Relaxed structures: Fm-3m KBr(110) on F-43m GaP(110)

2 cells of KBr(110) on 3 of GaP(110), with [001] along [1-1-2]; the film is strained by +1.7% and +1.7% in the plane and −1.1% along its normal. The learned potential PET-MAD placed the film on the substrate, for up to three pairs of terminations. DFT then relaxed up to 6 Å on each side of the interface, with the rest of the substrate held and the rest of the film rigid, and the same atoms of each slab alone.

The strained slab of Fm-3m KBr(110) alone (16 Br and 16 K atoms), relaxed in r2SCAN+rVV10:
32
Lattice="3.8427 5.4344 0 -7.6854 5.4344 0 0 0 30.24" pbc="T T F"
Br 0.876 1.524 7.155
Br -2.977 4.243 7.153
K 2.79 4.253 7.219
K -1.062 6.973 7.216
K -1.054 2.884 9.345
K -4.889 5.606 9.359
Br 0.863 5.606 9.388
Br -2.976 8.326 9.396
Br 0.87 1.528 11.692
Br -2.973 4.246 11.692
K 2.791 4.246 11.692
K -1.052 6.963 11.692
K -1.052 2.887 13.979
K -4.894 5.604 13.979
Br 0.87 5.604 13.979
Br -2.973 8.321 13.979
Br 0.87 1.528 16.267
Br -2.973 4.246 16.267
K 2.791 4.246 16.267
K -1.052 6.963 16.267
K -1.052 2.887 18.555
K -4.894 5.604 18.555
Br 0.87 5.604 18.555
Br -2.973 8.321 18.555
Br 0.87 1.534 20.858
Br -2.973 4.251 20.858
K 2.797 4.25 20.893
K -1.045 6.968 20.893
K -1.057 2.89 23.025
K -4.9 5.607 23.025
Br 0.873 5.601 23.087
Br -2.97 8.318 23.087
